Relaxed structures from a DFT study of one Y atom on free-standing graphene with a six-atom hole (one ring) whose 6 rim atoms are replaced by O

They can include metastable forms and reference structures, such as a clean host or a free molecule. Learned potentials proposed many of the starting structures, and made any amorphous part.

A slab (C60O6Y), relaxed in r2SCAN+rVV10:
67
Lattice="14.7285 0 0 -7.3642 12.7552 0 0 0 14" pbc="T T F"
Y 0.022 0.006 0.021
C 3.645 0.696 0.021
C 6.119 0.707 0.021
C 8.603 0.706 0.021
C 11.079 0.693 0.021
O 2.402 1.388 0.021
C 4.88 1.41 0.021
C 7.362 1.417 0.021
C 9.845 1.409 0.021
O 12.325 1.387 0.021
O -0.004 2.787 0.021
C 2.42 2.814 0.021
C 4.892 2.827 0.021
C 7.361 2.831 0.021
C 9.83 2.826 0.02
C 12.302 2.815 0.02
C -1.224 3.512 0.021
C 1.218 3.509 0.021
C 3.656 3.526 0.021
C 6.124 3.538 0.021
C 8.597 3.539 0.02
C 11.067 3.524 0.02
C -1.225 4.936 0.021
C 1.219 4.936 0.021
C 3.67 4.949 0.021
C 11.053 4.95 0.021
C 6.13 4.962 0.021
C 8.592 4.961 0.021
C -2.453 5.658 0.021
C -0.002 5.657 0.021
C 2.446 5.658 0.021
C 4.905 5.67 0.021
C 7.361 5.678 0.021
C 9.817 5.669 0.021
C -2.459 7.087 0.021
C -0.003 7.078 0.021
C 2.453 7.087 0.021
C 4.912 7.098 0.021
C 7.36 7.099 0.021
C 9.811 7.098 0.021
C -3.695 7.807 0.021
C -1.234 7.795 0.021
C 1.229 7.794 0.021
C 3.688 7.807 0.021
C 6.139 7.82 0.021
C 8.583 7.82 0.021
C -3.71 9.232 0.021
C -1.239 9.217 0.021
C 1.234 9.218 0.021
C 3.702 9.23 0.021
C 6.14 9.247 0.021
C 8.581 9.244 0.021
C -4.945 9.941 0.021
C -2.472 9.93 0.021
C -0.003 9.925 0.021
C 2.466 9.929 0.021
C 4.938 9.944 0.021
O 7.363 9.969 0.021
C -2.486 11.347 0.021
C -0.004 11.339 0.021
C 2.478 11.346 0.021
O -4.968 11.37 0.021
O 4.955 11.367 0.021
C -1.245 12.05 0.021
C 1.239 12.049 0.021
C -3.72 12.063 0.021
C 3.714 12.06 0.021

A slab (C60O6Y), relaxed in r2SCAN+rVV10:
67
Lattice="14.7285 0 0 -7.3642 12.7552 0 0 0 14" pbc="T T F"
C 3.65 0.7 0.001
C 6.124 0.708 0.001
C 8.605 0.706 0.001
C 11.078 0.692 0.001
O 2.415 1.393 0.001
C 4.884 1.41 0.001
C 7.365 1.417 0.001
C 9.847 1.406 0.001
O 12.326 1.385 0.001
O -0.002 2.778 0.002
C 2.427 2.811 0.001
C 4.897 2.83 0.001
C 7.365 2.832 0
C 9.833 2.827 0
C 12.305 2.812 0.001
C -1.222 3.506 0.002
C 1.223 3.504 0.001
C 3.662 3.527 0.001
C 6.128 3.539 0
C 8.599 3.538 0
C 11.068 3.523 0.001
C -1.222 4.933 0.002
C 1.223 4.932 0.002
C 11.055 4.949 0.001
C 3.674 4.951 0.001
C 6.133 4.964 0.001
C 8.594 4.963 0
C -2.45 5.655 0.002
C -0.001 5.653 0.002
C 2.448 5.655 0.001
C 4.908 5.671 0.001
C 7.363 5.68 0
C 9.819 5.669 0.001
C -2.457 7.087 0.002
C -0.001 7.076 0.002
C 2.454 7.085 0.002
C 4.915 7.101 0.001
C 7.363 7.103 0.001
C 9.812 7.101 0.001
C -3.692 7.807 0.002
C -1.232 7.793 0.002
C 1.229 7.792 0.002
C 3.688 7.806 0.001
C 6.14 7.824 0.001
C 8.584 7.823 0.001
C -3.704 9.233 0.002
C -1.237 9.218 0.002
C 1.234 9.217 0.002
C 3.699 9.229 0.001
C 8.586 9.25 0.001
C 6.138 9.251 0.001
C -4.941 9.944 0.001
C -2.471 9.929 0.002
C -0.003 9.924 0.002
C 2.465 9.927 0.002
C 4.934 9.944 0.001
O 7.364 9.98 0.001
C -0.002 11.34 0.002
C 2.478 11.347 0.002
O -4.965 11.37 0.001
C -2.485 11.35 0.002
O 4.95 11.363 0.002
C -1.243 12.05 0.001
C 1.239 12.048 0.002
C -3.716 12.065 0.001
C 3.711 12.057 0.002
Y 7.349 12.716 0.001
